Relaxed point defects in P9Sb2 (C2/c)

Each is one defect in a periodic cell, named by the atoms that it adds and removes. Nearby atoms may have rearranged, and its site needn't be the most stable one. Unless it was free, the lattice is the bulk crystal's, which may come from another functional.

One interstitial P atom (P73Sb16, charge -1), loosely relaxed in r2SCAN+rVV10:
89
Lattice="0 -9.5583 0 -10.2897 0 -0.0318 -3.7835 0 -21.9452" pbc="T T T"
Sb -11.443 -5.331 -21.518
Sb -6.34 -0.812 -21.048
P -3.727 -7.877 -20.878
P -8.996 -2.952 -20.698
P -5.845 -7.946 -20.34
P -11.153 -3.114 -20.307
P -13.569 -5.843 -20.207
P -8.727 -0.851 -20.158
Sb -9.595 -6.865 -19.848
P -12.956 -9.266 -19.51
P -7.924 -4.075 -19.04
Sb -5.102 -2.123 -18.792
P -11.434 -8.023 -18.499
P -12.493 -6.167 -18.336
P -5.945 -8.382 -18.174
P -11.273 -3.675 -18.171
P -9.542 -5.076 -17.987
P -8.554 -0.826 -17.943
P -4.054 -9.371 -17.699
P -7.28 -2.579 -17.579
P -10.602 -1.618 -17.589
P -5.38 -6.318 -17.377
P -3.413 -7.024 -16.792
P -10.602 -1.525 -15.416
P -5.724 -6.348 -15.223
P -11.539 -4.893 -15.186
P -3.702 -2.745 -15.206
P -9.037 -7.745 -15.017
P -6.612 -0.207 -15.015
P -12.701 -0.974 -14.93
P -7.811 -5.956 -14.755
P -9.891 -3.493 -14.75
P -4.994 -8.357 -14.643
Sb -11.133 -6.977 -13.775
P -2.9 -4.266 -13.814
Sb -5.797 -2.29 -13.811
P -8.197 -9.209 -13.572
P -12.412 -0.977 -12.741
P -7.414 -5.869 -12.599
P -10.012 -3.183 -12.579
P -4.981 -8.023 -12.494
P -12.182 -3.098 -12.168
P -7.13 -7.982 -11.986
Sb -9.742 -5.546 -11.662
Sb -4.456 -0.824 -11.702
Sb -10.077 -8.927 -10.407
Sb -4.961 -4.188 -10.355
P -2.419 -6.503 -9.959
P -7.519 -1.737 -9.942
P -2.095 -8.609 -9.367
P -4.535 -6.463 -9.314
P -7.259 -3.841 -9.317
P -9.653 -1.653 -9.348
P -11.562 -5.282 -8.452
Sb -8.653 -7.389 -8.4
Sb -3.53 -2.634 -8.372
P -6.392 -0.51 -8.393
P -1.664 -8.529 -7.222
P -4.46 -6.031 -7.166
P -6.837 -3.747 -7.16
P -9.606 -1.216 -7.19
P -7.923 -9.36 -6.97
P -10.695 -6.741 -7.021
P -2.778 -4.604 -6.967
P -5.551 -1.974 -6.958
P -3.711 -8.024 -6.603
P -8.894 -3.204 -6.563
P -3.352 -8.017 -4.461
P -8.604 -3.18 -4.398
P -6.656 -6.774 -4.108
P -4.239 -4.562 -4.081
P -9.547 -9.292 -3.985
P -5.394 -8.557 -3.87
P -2.577 -6.029 -3.916
P -1.646 -1.844 -3.912
P -10.663 -3.615 -3.766
P -7.898 -1.179 -3.792
Sb -8.693 -7.298 -2.651
P -5.76 -5.316 -2.711
Sb -3.662 -2.611 -2.539
P -0.764 -0.394 -2.489
P -2.493 -6.456 -1.762
P -4.947 -8.643 -1.725
P -10.193 -3.729 -1.63
P -7.8 -1.601 -1.64
P -4.607 -6.543 -1.19
P -9.922 -1.637 -1.004
Sb -7.259 -8.863 -0.666
Sb -2.188 -4.195 -0.602

One interstitial P atom (P73Sb16, charge -3), loosely relaxed in r2SCAN+rVV10:
89
Lattice="0 -9.5583 0 -10.2897 0 -0.0318 -3.7835 0 -21.9452" pbc="T T T"
Sb -6.293 -1.009 -21.263
Sb -11.391 -5.763 -21.164
P -4.112 -7.669 -20.842
P -9.02 -3.344 -20.743
P -11.168 -3.353 -20.388
P -6.314 -7.396 -20.348
P -8.667 -1.213 -20.337
P -3.712 -5.583 -20.232
P -5.947 -5.17 -20.142
P -13.506 -8.907 -19.233
P -8.105 -4.486 -19.006
Sb -5.155 -2.258 -18.951
Sb -10.353 -7.076 -18.876
P -6.403 -7.917 -18.178
P -11.408 -3.471 -18.212
P -8.44 -1.151 -18.141
P -3.411 -5.677 -18.021
P -4.826 -9.438 -17.825
P -12.624 -7.545 -17.738
P -7.27 -2.935 -17.662
P -10.574 -1.494 -17.656
P -9.86 -4.926 -17.623
P -5.526 -6.011 -17.497
P -10.462 -1.475 -15.464
P -5.284 -6.234 -15.315
P -8.643 -7.494 -15.113
P -11.47 -4.849 -15.11
P -3.539 -2.784 -15.111
P -6.315 -0.095 -15.085
P -12.563 -0.998 -14.933
P -4.626 -8.265 -14.764
P -7.365 -5.729 -14.794
P -9.777 -3.465 -14.779
Sb -10.755 -6.907 -13.8
P -7.875 -9.001 -13.663
Sb -5.617 -2.139 -13.738
P -2.747 -4.213 -13.604
P -12.207 -0.886 -12.754
P -4.657 -7.886 -12.616
P -7.077 -5.705 -12.616
P -9.811 -3.077 -12.625
P -11.964 -2.976 -12.09
P -6.799 -7.826 -12.05
Sb -9.435 -5.436 -11.691
Sb -4.245 -0.668 -11.679
Sb -9.827 -8.919 -10.372
Sb -4.772 -4.09 -10.348
P -2.161 -6.464 -9.979
P -7.363 -1.783 -9.91
P -1.891 -8.583 -9.416
P -4.306 -6.428 -9.427
P -7.088 -3.878 -9.262
P -9.5 -1.692 -9.344
P -11.382 -5.292 -8.381
P -6.264 -0.542 -8.36
Sb -8.502 -7.406 -8.289
Sb -3.361 -2.608 -8.297
P -4.347 -6.061 -7.273
P -1.582 -8.565 -7.244
P -9.492 -1.282 -7.189
P -6.696 -3.772 -7.103
P -10.594 -6.8 -6.954
P -7.809 -9.435 -6.923
P -2.668 -4.647 -6.948
P -5.421 -1.987 -6.903
P -3.661 -8.079 -6.702
P -8.778 -3.265 -6.539
P -3.416 -8.126 -4.529
P -8.597 -3.249 -4.354
P -4.282 -4.756 -4.235
P -1.559 -1.907 -4.212
P -6.727 -6.778 -4.091
P -9.512 -9.309 -4.048
P -5.481 -8.588 -3.933
P -2.606 -6.178 -3.926
P -10.685 -3.694 -3.79
P -7.892 -1.245 -3.78
Sb -3.781 -2.505 -3.11
P -5.764 -5.354 -2.72
P -0.83 -0.437 -2.697
Sb -8.743 -7.346 -2.616
P -4.982 -8.707 -1.796
P -2.542 -6.456 -1.776
P -10.434 -3.699 -1.594
P -7.893 -1.649 -1.637
P -4.64 -6.626 -1.21
P -10.053 -1.603 -1.111
Sb -7.296 -8.916 -0.666
Sb -2.597 -3.888 -0.73

One interstitial P atom (P73Sb16, charge +2, atomic moments summing to 0.5 μB), relaxed in r2SCAN+rVV10:
89
Lattice="0 -9.5583 0 -10.2897 0 -0.0318 -3.7835 0 -21.9452" pbc="T T T"
Sb -11.778 -5.464 -21.573
Sb -6.794 -0.73 -21.339
P -4.11 -7.957 -21.061
P -9.341 -3.071 -20.891
P -3.812 -5.845 -20.551
P -6.233 -7.962 -20.435
P -11.493 -3.184 -20.441
P -9.128 -0.971 -20.309
Sb -10.301 -7.041 -19.619
P -13.285 -9.188 -19.52
P -8.212 -4.256 -19.286
Sb -5.4 -2.242 -19.281
P -3.355 -6.083 -18.408
P -6.158 -8.349 -18.278
P -11.311 -3.714 -18.319
P -12.279 -7.786 -18.146
P -8.807 -1.05 -18.135
P -9.707 -5.165 -17.972
P -4.511 -0.222 -17.991
P -7.464 -2.773 -17.829
P -5.445 -6.341 -17.66
P -10.868 -1.64 -17.542
P -13.242 -4.183 -17.44
P -5.172 -6.297 -15.49
P -10.525 -1.556 -15.388
P -8.531 -7.491 -15.159
P -6.151 -0.15 -15.06
P -7.252 -5.706 -14.943
P -11.436 -4.915 -14.942
P -4.458 -8.286 -14.847
P -9.735 -3.52 -14.783
P -3.574 -2.786 -14.771
P -12.558 -1.031 -14.706
P -7.71 -8.946 -13.703
Sb -10.573 -6.971 -13.71
P -2.657 -4.266 -13.418
Sb -5.607 -2.045 -13.449
P -6.854 -5.616 -12.77
P -4.442 -7.792 -12.7
P -9.658 -3.078 -12.63
P -12.065 -0.907 -12.573
P -6.587 -7.717 -12.144
P -11.775 -3.019 -11.961
Sb -9.155 -5.398 -11.702
Sb -4.085 -0.469 -11.539
Sb -9.684 -8.825 -10.256
Sb -4.629 -3.995 -10.236
P -1.995 -6.411 -9.899
P -7.218 -1.704 -9.82
P -4.158 -6.36 -9.421
P -9.375 -1.624 -9.351
P -1.75 -8.531 -9.323
P -6.963 -3.822 -9.242
P -11.252 -5.237 -8.282
P -6.184 -0.515 -8.184
Sb -8.381 -7.364 -8.112
Sb -3.289 -2.549 -8.102
P -4.247 -6.034 -7.254
P -9.469 -1.288 -7.18
P -1.462 -8.521 -7.14
P -6.649 -3.793 -7.052
P -2.572 -4.638 -6.864
P -7.795 -9.453 -6.808
P -10.499 -6.746 -6.834
P -5.391 -2.012 -6.753
P -3.565 -8.047 -6.656
P -8.748 -3.277 -6.551
P -3.427 -8.093 -4.48
P -8.623 -3.266 -4.366
P -6.78 -6.829 -4.28
P -4.375 -4.71 -4.192
P -9.643 -9.43 -4.113
P -1.716 -1.96 -4.131
P -5.514 -8.609 -4.003
P -10.72 -3.716 -3.862
P -2.708 -6.112 -3.837
P -7.981 -1.258 -3.717
Sb -8.892 -7.328 -2.925
P -5.967 -5.367 -2.837
Sb -3.82 -2.636 -2.849
P -0.955 -0.461 -2.686
P -5.204 -8.67 -1.813
P -2.776 -6.469 -1.678
P -10.425 -3.755 -1.679
P -8.067 -1.594 -1.557
P -4.927 -6.574 -1.226
P -10.226 -1.642 -1.082
Sb -7.538 -8.781 -0.809
Sb -2.481 -4.114 -0.74

One interstitial P atom (P73Sb16, charge -2, atomic moments summing to 0.4 μB), loosely relaxed in r2SCAN+rVV10:
89
Lattice="0 -9.5583 0 -10.2897 0 -0.0318 -3.7835 0 -21.9452" pbc="T T T"
Sb -11.53 -5.576 -21.261
Sb -6.308 -0.912 -21.272
P -4.109 -7.713 -20.817
P -9.064 -3.238 -20.843
P -11.207 -3.215 -20.398
P -8.686 -1.133 -20.372
P -6.289 -7.433 -20.327
P -3.697 -5.647 -20.149
P -5.866 -5.151 -20.133
P -13.486 -8.951 -19.211
Sb -10.382 -7.027 -19.078
P -8.125 -4.417 -19.133
Sb -5.149 -2.282 -19.013
P -6.37 -7.952 -18.153
P -11.364 -3.455 -18.231
P -8.439 -1.127 -18.175
P -3.368 -5.714 -17.948
P -4.804 -9.492 -17.814
P -12.543 -7.575 -17.766
P -9.792 -4.946 -17.758
P -7.279 -2.92 -17.734
P -10.561 -1.484 -17.646
P -5.488 -6.064 -17.441
P -10.444 -1.482 -15.455
P -5.277 -6.253 -15.267
P -8.647 -7.523 -15.087
P -11.437 -4.867 -15.107
P -3.518 -2.771 -15.129
P -6.31 -0.101 -15.069
P -12.543 -0.985 -14.927
P -7.367 -5.76 -14.765
P -9.75 -3.475 -14.793
P -4.618 -8.279 -14.723
Sb -10.759 -6.921 -13.775
Sb -5.612 -2.178 -13.772
P -7.88 -9.035 -13.645
P -2.718 -4.224 -13.649
P -12.192 -0.894 -12.746
P -4.669 -7.913 -12.572
P -7.073 -5.735 -12.59
P -9.787 -3.085 -12.636
P -11.938 -2.993 -12.111
P -6.815 -7.859 -12.023
Sb -9.431 -5.427 -11.677
Sb -4.232 -0.703 -11.693
Sb -9.847 -8.915 -10.347
Sb -4.75 -4.112 -10.313
P -2.169 -6.484 -9.942
P -7.334 -1.756 -9.91
P -1.9 -8.601 -9.364
P -4.312 -6.446 -9.386
P -9.474 -1.678 -9.35
P -7.074 -3.859 -9.283
P -11.388 -5.295 -8.357
Sb -8.501 -7.398 -8.266
Sb -3.356 -2.614 -8.256
P -6.241 -0.532 -8.34
P -1.568 -8.567 -7.194
P -4.35 -6.066 -7.232
P -9.483 -1.277 -7.193
P -6.697 -3.776 -7.116
P -7.798 -9.432 -6.915
P -10.59 -6.793 -6.923
P -2.668 -4.657 -6.913
P -5.425 -1.994 -6.883
P -3.649 -8.077 -6.656
P -8.781 -3.27 -6.556
P -3.421 -8.117 -4.484
P -8.595 -3.266 -4.373
P -4.306 -4.739 -4.218
P -1.561 -1.923 -4.233
P -9.521 -9.343 -4.084
P -6.737 -6.776 -4.119
P -5.492 -8.581 -3.914
P -2.642 -6.159 -3.863
P -10.684 -3.71 -3.81
P -7.892 -1.262 -3.796
Sb -3.776 -2.492 -3.101
Sb -8.768 -7.365 -2.681
P -5.819 -5.336 -2.733
P -0.834 -0.455 -2.72
P -5.042 -8.675 -1.763
P -2.615 -6.445 -1.714
P -10.443 -3.714 -1.608
P -7.911 -1.651 -1.649
P -4.73 -6.584 -1.18
P -10.068 -1.617 -1.125
Sb -2.604 -3.887 -0.762
Sb -7.354 -8.915 -0.688

Sb in place of one P atom (P71Sb17, charge +2), loosely relaxed in r2SCAN+rVV10:
88
Lattice="0 -9.5583 0 -10.2897 0 -0.0318 -3.7835 0 -21.9452" pbc="T T T"
Sb -6.612 -0.725 -21.487
Sb -11.904 -5.53 -21.236
P -9.245 -3.204 -20.979
P -4.212 -7.899 -20.731
P -6.376 -8.015 -20.371
P -11.374 -3.163 -20.359
P -8.921 -1.088 -20.444
P -3.948 -5.793 -20.156
Sb -5.123 -2.364 -19.566
P -8.162 -4.422 -19.401
P -13.297 -9.095 -19.258
Sb -10.493 -7.003 -19.138
P -8.398 -1.226 -18.325
P -11.284 -3.442 -18.191
P -7.125 -2.997 -18.06
P -3.501 -5.85 -18.012
P -9.682 -4.93 -17.878
P -4.386 -0.57 -17.905
Sb -6.431 -8.601 -17.836
P -12.553 -7.62 -17.736
P -10.487 -1.441 -17.584
P -5.575 -6.143 -17.317
P -10.292 -1.415 -15.401
P -5.247 -6.051 -15.19
P -3.366 -2.661 -15.173
P -11.33 -4.816 -15.093
P -6.108 -9.423 -15.029
P -8.574 -7.388 -15.046
P -12.396 -0.879 -14.907
P -9.64 -3.422 -14.77
P -7.331 -5.61 -14.656
P -4.438 -8.04 -14.64
Sb -5.486 -2.069 -13.889
Sb -10.694 -6.849 -13.72
P -2.621 -4.131 -13.681
P -7.761 -8.911 -13.65
P -12.096 -0.83 -12.721
P -9.685 -3.029 -12.609
P -4.555 -7.808 -12.467
P -7.013 -5.633 -12.495
P -11.84 -2.935 -12.106
P -6.726 -7.77 -11.991
Sb -4.141 -0.649 -11.686
Sb -9.377 -5.349 -11.595
Sb -9.848 -8.852 -10.284
Sb -4.671 -4.056 -10.247
P -2.165 -6.482 -9.86
P -7.278 -1.692 -9.893
P -9.436 -1.64 -9.388
P -1.906 -8.606 -9.3
P -4.316 -6.413 -9.343
P -7.024 -3.81 -9.314
P -11.396 -5.302 -8.268
P -6.224 -0.513 -8.262
Sb -8.495 -7.369 -8.185
Sb -3.342 -2.593 -8.124
P -4.371 -6.075 -7.173
P -9.496 -1.282 -7.224
P -1.572 -8.582 -7.116
P -6.714 -3.789 -7.135
P -7.821 -9.434 -6.881
P -10.596 -6.807 -6.847
P -2.693 -4.677 -6.833
P -5.456 -2.015 -6.816
P -3.661 -8.08 -6.583
P -8.806 -3.292 -6.628
P -8.607 -3.305 -4.456
P -3.47 -8.106 -4.404
P -1.667 -2.037 -4.152
P -9.6 -9.452 -4.122
P -6.834 -6.809 -4.137
P -4.457 -4.71 -4.089
P -5.553 -8.573 -3.855
P -10.682 -3.805 -3.914
P -7.937 -1.307 -3.82
P -2.797 -6.115 -3.739
Sb -8.923 -7.406 -2.792
Sb -3.759 -2.641 -2.815
P -6.04 -5.33 -2.692
P -0.865 -0.573 -2.695
P -5.224 -8.624 -1.681
P -10.338 -3.884 -1.737
P -7.932 -1.692 -1.664
P -2.842 -6.473 -1.583
P -4.994 -6.522 -1.079
P -10.073 -1.781 -1.147
Sb -7.555 -8.916 -0.71
Sb -2.384 -4.12 -0.726

Sb in place of one P atom (P71Sb17, charge +1, atomic moments summing to 0.6 μB), relaxed in r2SCAN+rVV10:
88
Lattice="0 -9.5583 0 -10.2897 0 -0.0318 -3.7835 0 -21.9452" pbc="T T T"
Sb -6.597 -0.755 -21.482
Sb -11.883 -5.546 -21.271
P -9.235 -3.23 -20.991
P -4.185 -7.879 -20.785
P -6.355 -7.983 -20.469
P -8.912 -1.115 -20.461
P -11.359 -3.198 -20.372
P -3.911 -5.781 -20.189
Sb -5.145 -2.308 -19.485
P -8.155 -4.448 -19.413
P -13.362 -9.091 -19.252
Sb -10.486 -7.046 -19.183
P -8.432 -1.238 -18.332
P -11.282 -3.497 -18.202
Sb -6.553 -8.439 -17.953
P -3.456 -5.839 -18.043
P -7.167 -3.007 -18.048
P -9.675 -4.984 -17.905
P -4.517 -0.442 -17.875
P -12.543 -7.64 -17.771
P -10.518 -1.49 -17.61
P -5.522 -6.077 -17.356
P -10.315 -1.432 -15.427
P -5.233 -6.094 -15.211
P -11.333 -4.821 -15.08
P -3.392 -2.675 -15.138
P -6.171 -9.5 -15.021
P -8.575 -7.409 -15.02
P -12.412 -0.893 -14.915
P -9.642 -3.428 -14.783
P -4.491 -8.11 -14.673
P -7.317 -5.634 -14.671
Sb -5.473 -2.064 -13.797
Sb -10.681 -6.842 -13.7
P -2.614 -4.136 -13.657
P -7.77 -8.927 -13.615
P -12.077 -0.821 -12.732
P -9.672 -3.024 -12.623
P -4.551 -7.813 -12.503
P -6.997 -5.645 -12.505
P -11.822 -2.923 -12.103
P -6.707 -7.774 -11.977
Sb -4.109 -0.623 -11.665
Sb -9.36 -5.34 -11.601
Sb -9.82 -8.82 -10.261
Sb -4.659 -4.048 -10.238
P -7.257 -1.676 -9.876
P -2.143 -6.461 -9.838
P -9.414 -1.614 -9.376
P -1.876 -8.583 -9.276
P -4.297 -6.402 -9.333
P -7.006 -3.793 -9.29
P -11.383 -5.284 -8.235
P -6.211 -0.496 -8.241
Sb -8.491 -7.36 -8.141
Sb -3.335 -2.592 -8.117
P -4.359 -6.065 -7.168
P -9.482 -1.273 -7.211
P -1.559 -8.563 -7.095
P -6.695 -3.769 -7.112
P -7.807 -9.43 -6.852
P -10.59 -6.788 -6.809
P -2.686 -4.662 -6.809
P -5.435 -1.994 -6.797
P -3.652 -8.069 -6.58
P -8.791 -3.282 -6.613
P -3.48 -8.086 -4.404
P -8.623 -3.317 -4.438
P -9.585 -9.484 -4.122
P -6.844 -6.814 -4.141
P -4.484 -4.691 -4.086
P -1.688 -2.039 -4.138
P -5.56 -8.581 -3.888
P -10.703 -3.813 -3.92
P -2.811 -6.088 -3.768
P -7.917 -1.334 -3.803
Sb -8.925 -7.433 -2.793
Sb -3.78 -2.633 -2.79
P -6.052 -5.344 -2.69
P -0.864 -0.575 -2.698
P -5.231 -8.647 -1.711
P -10.358 -3.889 -1.743
P -2.841 -6.472 -1.617
P -7.945 -1.709 -1.648
P -4.988 -6.55 -1.098
P -10.088 -1.791 -1.144
Sb -7.553 -8.929 -0.709
Sb -2.4 -4.128 -0.72

P in place of one Sb atom (P73Sb15, charge -2), loosely relaxed in r2SCAN+rVV10:
88
Lattice="0 -9.5583 0 -10.2897 0 -0.0318 -3.7835 0 -21.9452" pbc="T T T"
Sb -11.853 -5.424 -21.349
P -4.1 -8.013 -20.859
P -9.069 -3.005 -20.874
P -6.592 -0.739 -20.897
P -3.904 -5.898 -20.385
P -11.203 -3.05 -20.438
P -6.22 -8.236 -20.293
P -8.652 -0.943 -20.238
P -13.243 -9.083 -19.279
Sb -10.442 -6.936 -19.336
P -8.094 -4.287 -19.3
Sb -5.207 -2.224 -19.248
P -11.358 -3.495 -18.302
P -3.495 -5.799 -18.234
P -6.195 -8.446 -18.115
P -9.711 -4.927 -17.977
P -8.471 -1.065 -18.043
P -12.472 -7.53 -17.931
P -4.481 -0.246 -17.854
P -7.231 -2.875 -17.845
P -5.538 -6.381 -17.654
P -10.605 -1.522 -17.676
P -5.29 -6.275 -15.477
P -10.456 -1.482 -15.487
P -8.633 -7.531 -15.2
P -11.426 -4.867 -15.169
P -3.523 -2.763 -15.14
P -6.27 -0.121 -15.108
P -7.367 -5.758 -14.909
P -12.536 -0.986 -14.931
P -4.597 -8.263 -14.805
P -9.745 -3.467 -14.85
Sb -10.734 -6.934 -13.854
P -7.857 -9.011 -13.736
P -2.696 -4.239 -13.706
Sb -5.591 -2.167 -13.746
P -12.171 -0.917 -12.761
P -4.63 -7.875 -12.654
P -7.037 -5.708 -12.731
P -9.763 -3.105 -12.692
P -6.783 -7.814 -12.126
P -11.906 -3.026 -12.148
Sb -9.403 -5.472 -11.763
Sb -4.217 -0.677 -11.706
Sb -9.907 -8.877 -10.325
Sb -4.701 -4.12 -10.327
P -2.21 -6.547 -9.856
P -7.315 -1.71 -9.93
P -9.46 -1.655 -9.376
P -4.351 -6.467 -9.309
P -7.047 -3.827 -9.342
P -1.937 -8.649 -9.228
Sb -8.517 -7.384 -8.266
P -11.411 -5.32 -8.311
P -6.238 -0.517 -8.322
Sb -3.359 -2.622 -8.244
P -4.361 -6.058 -7.156
P -6.706 -3.777 -7.169
P -9.48 -1.271 -7.22
P -1.565 -8.559 -7.057
P -7.805 -9.418 -6.913
P -10.577 -6.78 -6.866
P -2.683 -4.65 -6.869
P -5.436 -2.002 -6.883
P -8.785 -3.274 -6.609
P -3.644 -8.031 -6.495
P -8.587 -3.255 -4.441
P -3.465 -7.992 -4.313
P -9.512 -9.369 -4.051
P -1.632 -1.934 -4.091
P -4.429 -4.581 -3.981
P -6.826 -6.684 -3.948
P -10.667 -3.724 -3.905
P -7.862 -1.265 -3.813
P -5.541 -8.45 -3.733
P -2.76 -5.998 -3.693
Sb -3.677 -2.53 -2.676
Sb -8.859 -7.395 -2.559
P -0.778 -0.505 -2.634
P -5.963 -5.221 -2.533
P -10.275 -3.827 -1.741
P -7.838 -1.684 -1.67
P -5.119 -8.557 -1.58
P -2.745 -6.366 -1.534
P -9.975 -1.746 -1.113
P -4.876 -6.45 -0.966
Sb -7.44 -8.944 -0.584
Sb -2.276 -4.025 -0.623

P in place of one Sb atom (P73Sb15, charge -1, atomic moments summing to 0.4 μB), relaxed in r2SCAN+rVV10:
88
Lattice="0 -9.5583 0 -10.2897 0 -0.0318 -3.7835 0 -21.9452" pbc="T T T"
Sb -11.848 -5.427 -21.361
P -4.095 -8.013 -20.882
P -9.055 -3.02 -20.894
P -6.595 -0.731 -20.914
P -3.892 -5.89 -20.383
P -11.204 -3.069 -20.446
P -6.217 -8.219 -20.304
P -8.664 -0.955 -20.246
P -13.24 -9.092 -19.295
Sb -10.424 -6.95 -19.347
P -8.077 -4.299 -19.313
Sb -5.22 -2.205 -19.251
P -11.34 -3.5 -18.309
P -3.485 -5.806 -18.23
P -6.181 -8.423 -18.125
P -8.479 -1.08 -18.053
P -9.699 -4.937 -17.986
P -12.461 -7.539 -17.94
P -4.474 -0.234 -17.858
P -7.234 -2.882 -17.848
P -10.598 -1.532 -17.666
P -5.524 -6.382 -17.639
P -5.292 -6.297 -15.463
P -10.455 -1.5 -15.481
P -8.644 -7.547 -15.198
P -11.429 -4.886 -15.176
P -3.527 -2.781 -15.15
P -6.286 -0.139 -15.116
P -7.371 -5.779 -14.908
P -9.75 -3.487 -14.851
P -12.538 -1.006 -14.932
P -4.608 -8.287 -14.802
Sb -10.735 -6.941 -13.861
Sb -5.587 -2.17 -13.767
P -7.866 -9.027 -13.734
P -2.698 -4.253 -13.712
P -12.173 -0.929 -12.762
P -7.037 -5.72 -12.73
P -9.764 -3.115 -12.69
P -4.638 -7.897 -12.647
P -11.909 -3.04 -12.152
P -6.791 -7.83 -12.126
Sb -9.383 -5.46 -11.774
Sb -4.209 -0.676 -11.722
Sb -9.912 -8.873 -10.279
Sb -4.719 -4.125 -10.282
P -7.318 -1.702 -9.921
P -2.203 -6.527 -9.841
P -9.464 -1.649 -9.374
P -4.349 -6.45 -9.306
P -7.062 -3.821 -9.335
P -1.941 -8.633 -9.222
P -11.407 -5.306 -8.289
P -6.238 -0.503 -8.318
Sb -8.526 -7.376 -8.221
Sb -3.352 -2.611 -8.223
P -6.706 -3.763 -7.164
P -9.478 -1.262 -7.215
P -4.362 -6.043 -7.148
P -1.575 -8.549 -7.048
P -7.801 -9.414 -6.901
P -2.684 -4.637 -6.853
P -5.432 -1.991 -6.882
P -10.586 -6.774 -6.841
P -8.783 -3.262 -6.607
P -3.656 -8.024 -6.497
P -8.578 -3.242 -4.437
P -3.476 -7.976 -4.319
P -9.511 -9.372 -4.052
P -1.618 -1.949 -4.097
P -6.831 -6.668 -3.955
P -4.442 -4.563 -3.979
P -10.651 -3.739 -3.906
P -7.852 -1.26 -3.816
P -5.551 -8.438 -3.742
P -2.775 -5.981 -3.702
Sb -3.667 -2.523 -2.675
Sb -8.867 -7.389 -2.577
P -0.773 -0.514 -2.641
P -5.975 -5.207 -2.532
P -10.271 -3.827 -1.74
P -7.834 -1.675 -1.669
P -5.125 -8.543 -1.591
P -2.755 -6.351 -1.543
P -9.969 -1.746 -1.115
P -4.886 -6.437 -0.971
Sb -7.438 -8.933 -0.593
Sb -2.275 -4.021 -0.62
